Relaxed structures from a DFT study of the reaction Br* + H* → HBr(g) (recombinative desorption) at an atom of a step's edge and the lower terrace's nearest (Si-Br and C-H) on otherwise H-covered 4H-SiC(000-1) with bilayer steps

They can include metastable forms and reference structures, such as a clean host or a free molecule. Learned potentials proposed many of the starting structures, and made any amorphous part.

A slab (BrC80H71Si80), relaxed in r2SCAN+rVV10 with the first 96 atoms held:
232
Lattice="12.2996 0 0 0 21.3035 0 0 0 20" pbc="T T F"
H 0 0 6
H 3.075 0 6
H 6.15 0 6
H 9.225 0 6
H 1.537 2.663 6
H 4.612 2.663 6
H 7.687 2.663 6
H 10.762 2.663 6
H 0 5.326 6
H 3.075 5.326 6
H 6.15 5.326 6
H 9.225 5.326 6
H 1.537 7.989 6
H 4.612 7.989 6
H 7.687 7.989 6
H 10.762 7.989 6
H 0 10.652 6
H 3.075 10.652 6
H 6.15 10.652 6
H 9.225 10.652 6
H 1.537 13.315 6
H 4.612 13.315 6
H 7.687 13.315 6
H 10.762 13.315 6
H 0 15.978 6
H 3.075 15.978 6
H 6.15 15.978 6
H 9.225 15.978 6
H 1.537 18.641 6
H 4.612 18.641 6
H 7.687 18.641 6
H 10.762 18.641 6
Si 0 0 7.49
Si 3.075 0 7.49
Si 6.15 0 7.49
Si 9.225 0 7.49
Si 1.537 2.663 7.49
Si 4.612 2.663 7.49
Si 7.687 2.663 7.49
Si 10.762 2.663 7.49
Si 0 5.326 7.49
Si 3.075 5.326 7.49
Si 6.15 5.326 7.49
Si 9.225 5.326 7.49
Si 1.537 7.989 7.49
Si 4.612 7.989 7.49
Si 7.687 7.989 7.49
Si 10.762 7.989 7.49
Si 0 10.652 7.49
Si 3.075 10.652 7.49
Si 6.15 10.652 7.49
Si 9.225 10.652 7.49
Si 1.537 13.315 7.49
Si 4.612 13.315 7.49
Si 7.687 13.315 7.49
Si 10.762 13.315 7.49
Si 0 15.978 7.49
Si 3.075 15.978 7.49
Si 6.15 15.978 7.49
Si 9.225 15.978 7.49
Si 1.537 18.641 7.49
Si 4.612 18.641 7.49
Si 7.687 18.641 7.49
Si 10.762 18.641 7.49
C 0 1.775 8.117
C 3.075 1.775 8.117
C 6.15 1.775 8.117
C 9.225 1.775 8.117
C 1.537 4.438 8.117
C 4.612 4.438 8.117
C 7.687 4.438 8.117
C 10.762 4.438 8.117
C 0 7.101 8.117
C 3.075 7.101 8.117
C 6.15 7.101 8.117
C 9.225 7.101 8.117
C 1.537 9.764 8.117
C 4.612 9.764 8.117
C 7.687 9.764 8.117
C 10.762 9.764 8.117
C 0 12.427 8.117
C 3.075 12.427 8.117
C 6.15 12.427 8.117
C 9.225 12.427 8.117
C 1.537 15.09 8.117
C 4.612 15.09 8.117
C 7.687 15.09 8.117
C 10.762 15.09 8.117
C 0 17.753 8.117
C 3.075 17.753 8.117
C 6.15 17.753 8.117
C 9.225 17.753 8.117
C 1.537 20.416 8.117
C 4.612 20.416 8.117
C 7.687 20.416 8.117
C 10.762 20.416 8.117
Si 0 1.779 10.002
Si 3.075 1.779 10.003
Si 6.15 1.78 10.003
Si 9.225 1.779 10.003
Si 1.537 4.441 9.999
Si 4.611 4.439 9.996
Si 7.689 4.439 9.996
Si 10.762 4.441 9.999
Si 0 7.103 10.001
Si 3.073 7.101 9.997
Si 6.15 7.089 10.003
Si 9.226 7.101 9.997
Si 1.536 9.762 9.999
Si 4.609 9.756 10.006
Si 7.691 9.756 10.006
Si 10.763 9.762 9.999
Si 0 12.424 9.998
Si 3.074 12.423 9.998
Si 6.15 12.424 9.997
Si 9.225 12.423 9.998
Si 1.537 15.091 10.008
Si 4.612 15.09 10.008
Si 7.687 15.09 10.008
Si 10.762 15.09 10.008
Si 0 17.748 10.014
Si 3.075 17.748 10.014
Si 6.15 17.748 10.014
Si 9.225 17.748 10.014
Si 1.538 20.423 9.986
Si 4.613 20.423 9.986
Si 7.687 20.423 9.986
Si 10.762 20.423 9.986
C 1.537 0.889 10.591
C 4.612 0.889 10.591
C 7.687 0.889 10.591
C 10.763 0.889 10.591
C 0 3.555 10.591
C 3.074 3.554 10.591
C 6.15 3.556 10.591
C 9.225 3.554 10.591
C 1.537 6.216 10.583
C 4.606 6.212 10.573
C 7.694 6.212 10.573
C 10.763 6.216 10.583
C 0 8.875 10.632
C 3.072 8.874 10.631
C 9.227 8.874 10.631
C 1.537 11.535 10.63
C 4.613 11.533 10.628
C 7.686 11.533 10.628
C 10.762 11.535 10.629
C 0 14.196 10.628
C 3.075 14.196 10.628
C 6.15 14.195 10.628
C 9.224 14.195 10.628
C 0 19.537 10.567
C 3.075 19.537 10.567
C 6.15 19.537 10.567
C 9.225 19.538 10.567
C 6.15 8.857 10.668
C 1.537 16.868 10.663
C 4.613 16.867 10.664
C 7.687 16.867 10.664
C 10.762 16.868 10.663
H 1.537 0.883 11.692
H 4.612 0.884 11.692
H 7.687 0.884 11.692
H 10.763 0.883 11.692
H 0 3.558 11.693
H 3.077 3.559 11.692
H 6.15 3.566 11.692
H 9.223 3.559 11.692
H 1.539 6.201 11.682
H 4.601 6.19 11.67
H 7.7 6.19 11.67
H 10.761 6.2 11.682
H 0 19.585 11.661
H 3.075 19.585 11.661
H 6.15 19.585 11.661
H 9.225 19.585 11.661
Si 0 8.874 12.513
Si 3.066 8.87 12.511
Si 6.15 8.918 12.547
Si 9.233 8.87 12.511
Si 1.536 11.522 12.52
Si 4.609 11.53 12.516
Si 7.691 11.53 12.516
Si 10.764 11.522 12.52
Si 0 14.179 12.516
Si 3.074 14.18 12.516
Si 6.15 14.179 12.516
Si 9.225 14.18 12.516
Si 1.537 16.848 12.564
Si 4.612 16.847 12.564
Si 7.687 16.847 12.564
Si 10.762 16.848 12.564
H 0 7.474 13.041
H 3.054 7.473 13.036
H 9.245 7.474 13.036
C 1.535 9.745 13.121
C 4.602 9.749 13.125
C 7.698 9.749 13.125
C 10.764 9.745 13.12
C 0 12.405 13.116
C 3.073 12.405 13.116
C 6.15 12.403 13.115
C 9.227 12.405 13.116
C 1.537 15.055 13.115
C 4.612 15.054 13.115
C 7.687 15.054 13.115
C 10.762 15.055 13.114
C 0 17.606 13.312
C 3.075 17.605 13.312
C 6.15 17.605 13.313
C 9.225 17.605 13.312
H 0 18.696 13.3
H 3.076 18.695 13.299
H 6.149 18.695 13.299
H 9.224 18.696 13.3
Br 6.15 6.942 13.727
H 1.537 9.744 14.22
H 10.763 9.744 14.22
H 4.594 9.755 14.224
H 7.704 9.755 14.224
H 0 12.411 14.217
H 3.075 12.41 14.217
H 6.15 12.409 14.216
H 9.224 12.41 14.217
H 1.537 15.043 14.215
H 4.612 15.042 14.216
H 7.688 15.042 14.216
H 10.762 15.043 14.215
H 0 17.305 14.369
H 3.074 17.305 14.369
H 6.149 17.306 14.37
H 9.225 17.306 14.369

A slab (BrC80H71Si80, net moment 2 μB), relaxed in r2SCAN+rVV10 with the first 96 atoms held:
232
Lattice="12.2996 0 0 0 21.3035 0 0 0 20" pbc="T T F"
H 0 0 6
H 3.075 0 6
H 6.15 0 6
H 9.225 0 6
H 1.537 2.663 6
H 4.612 2.663 6
H 7.687 2.663 6
H 10.762 2.663 6
H 0 5.326 6
H 3.075 5.326 6
H 6.15 5.326 6
H 9.225 5.326 6
H 1.537 7.989 6
H 4.612 7.989 6
H 7.687 7.989 6
H 10.762 7.989 6
H 0 10.652 6
H 3.075 10.652 6
H 6.15 10.652 6
H 9.225 10.652 6
H 1.537 13.315 6
H 4.612 13.315 6
H 7.687 13.315 6
H 10.762 13.315 6
H 0 15.978 6
H 3.075 15.978 6
H 6.15 15.978 6
H 9.225 15.978 6
H 1.537 18.641 6
H 4.612 18.641 6
H 7.687 18.641 6
H 10.762 18.641 6
Si 0 0 7.49
Si 3.075 0 7.49
Si 6.15 0 7.49
Si 9.225 0 7.49
Si 1.537 2.663 7.49
Si 4.612 2.663 7.49
Si 7.687 2.663 7.49
Si 10.762 2.663 7.49
Si 0 5.326 7.49
Si 3.075 5.326 7.49
Si 6.15 5.326 7.49
Si 9.225 5.326 7.49
Si 1.537 7.989 7.49
Si 4.612 7.989 7.49
Si 7.687 7.989 7.49
Si 10.762 7.989 7.49
Si 0 10.652 7.49
Si 3.075 10.652 7.49
Si 6.15 10.652 7.49
Si 9.225 10.652 7.49
Si 1.537 13.315 7.49
Si 4.612 13.315 7.49
Si 7.687 13.315 7.49
Si 10.762 13.315 7.49
Si 0 15.978 7.49
Si 3.075 15.978 7.49
Si 6.15 15.978 7.49
Si 9.225 15.978 7.49
Si 1.537 18.641 7.49
Si 4.612 18.641 7.49
Si 7.687 18.641 7.49
Si 10.762 18.641 7.49
C 0 1.775 8.117
C 3.075 1.775 8.117
C 6.15 1.775 8.117
C 9.225 1.775 8.117
C 1.537 4.438 8.117
C 4.612 4.438 8.117
C 7.687 4.438 8.117
C 10.762 4.438 8.117
C 0 7.101 8.117
C 3.075 7.101 8.117
C 6.15 7.101 8.117
C 9.225 7.101 8.117
C 1.537 9.764 8.117
C 4.612 9.764 8.117
C 7.687 9.764 8.117
C 10.762 9.764 8.117
C 0 12.427 8.117
C 3.075 12.427 8.117
C 6.15 12.427 8.117
C 9.225 12.427 8.117
C 1.537 15.09 8.117
C 4.612 15.09 8.117
C 7.687 15.09 8.117
C 10.762 15.09 8.117
C 0 17.753 8.117
C 3.075 17.753 8.117
C 6.15 17.753 8.117
C 9.225 17.753 8.117
C 1.537 20.416 8.117
C 4.612 20.416 8.117
C 7.687 20.416 8.117
C 10.762 20.416 8.117
Si 0 1.779 10.003
Si 3.075 1.779 10.004
Si 6.151 1.781 10.004
Si 9.224 1.78 10.003
Si 1.539 4.44 10
Si 4.615 4.432 10.017
Si 7.685 4.441 10.001
Si 10.761 4.439 9.999
Si 3.063 7.108 10.009
Si 6.162 7.102 10.007
Si 9.227 7.1 9.999
Si 12.298 7.101 10
Si 1.534 9.762 9.999
Si 4.602 9.762 9.995
Si 7.698 9.763 9.996
Si 10.764 9.76 9.999
Si 0 12.423 9.999
Si 3.072 12.423 9.998
Si 6.149 12.422 9.997
Si 9.227 12.423 9.998
Si 1.537 15.089 10.008
Si 4.612 15.089 10.008
Si 7.687 15.089 10.008
Si 10.762 15.089 10.008
Si 0 17.747 10.014
Si 3.075 17.747 10.014
Si 6.15 17.747 10.014
Si 9.225 17.747 10.014
Si 1.537 20.423 9.986
Si 4.613 20.423 9.986
Si 7.687 20.423 9.986
Si 10.762 20.423 9.986
C 4.612 6.224 10.445
C 1.537 0.888 10.591
C 4.613 0.889 10.591
C 7.688 0.888 10.591
C 10.762 0.889 10.591
C 0 3.555 10.591
C 3.072 3.553 10.598
C 6.154 3.552 10.597
C 9.224 3.556 10.592
C 1.533 6.216 10.588
C 7.694 6.218 10.586
C 10.762 6.216 10.583
C -0.001 8.874 10.632
C 3.071 8.879 10.632
C 6.151 8.884 10.629
C 9.226 8.874 10.632
C 1.536 11.533 10.631
C 4.611 11.532 10.631
C 7.688 11.533 10.632
C 10.762 11.532 10.631
C 0 14.194 10.629
C 3.075 14.193 10.629
C 6.149 14.192 10.629
C 9.224 14.193 10.629
C 0 19.536 10.568
C 3.075 19.536 10.567
C 6.15 19.536 10.567
C 9.225 19.536 10.568
C 1.537 16.865 10.664
C 4.612 16.865 10.664
C 7.687 16.865 10.664
C 10.762 16.865 10.664
H 1.537 0.884 11.692
H 4.613 0.886 11.692
H 7.687 0.886 11.692
H 10.762 0.884 11.692
H 0 3.558 11.692
H 3.072 3.557 11.699
H 6.157 3.569 11.698
H 9.219 3.562 11.693
H 1.532 6.195 11.687
H 7.692 6.185 11.684
H 10.76 6.197 11.682
H 0 19.584 11.661
H 3.075 19.584 11.661
H 6.15 19.584 11.661
H 9.225 19.584 11.661
Si -0.001 8.863 12.513
Si 3.067 8.852 12.512
Si 6.145 8.923 12.486
Si 9.232 8.856 12.512
Si 1.535 11.511 12.521
Si 4.609 11.52 12.518
Si 7.687 11.518 12.519
Si 10.764 11.512 12.521
Si 0 14.17 12.517
Si 3.074 14.172 12.517
Si 6.149 14.172 12.516
Si 9.224 14.171 12.517
Si 1.537 16.84 12.565
Si 4.612 16.84 12.565
Si 7.687 16.84 12.565
Si 10.761 16.84 12.565
H 3.08 7.45 13.02
H 9.228 7.458 13.034
H 12.297 7.462 13.035
H 6.108 7.403 13.075
C 1.537 9.731 13.122
C 4.605 9.728 13.126
C 7.69 9.723 13.128
C 10.762 9.733 13.121
C -0.001 12.394 13.118
C 3.072 12.393 13.119
C 6.149 12.392 13.118
C 9.225 12.392 13.119
C 1.537 15.046 13.116
C 4.612 15.045 13.115
C 7.687 15.045 13.116
C 10.761 15.045 13.116
C -0.001 17.595 13.314
C 3.075 17.596 13.314
C 6.149 17.596 13.314
C 9.224 17.596 13.314
H -0.001 18.686 13.303
H 3.075 18.687 13.303
H 6.149 18.686 13.303
H 9.224 18.686 13.303
Br 5.963 5.802 13.973
H 1.536 9.73 14.221
H 4.619 9.728 14.225
H 7.678 9.726 14.226
H 10.762 9.732 14.221
H -0.001 12.402 14.218
H 3.074 12.401 14.219
H 6.148 12.403 14.219
H 9.225 12.4 14.22
H 1.537 15.035 14.216
H 4.612 15.035 14.216
H 7.687 15.035 14.216
H 10.762 15.035 14.217
H 0 17.295 14.371
H 3.075 17.296 14.371
H 6.149 17.296 14.371
H 9.224 17.295 14.371
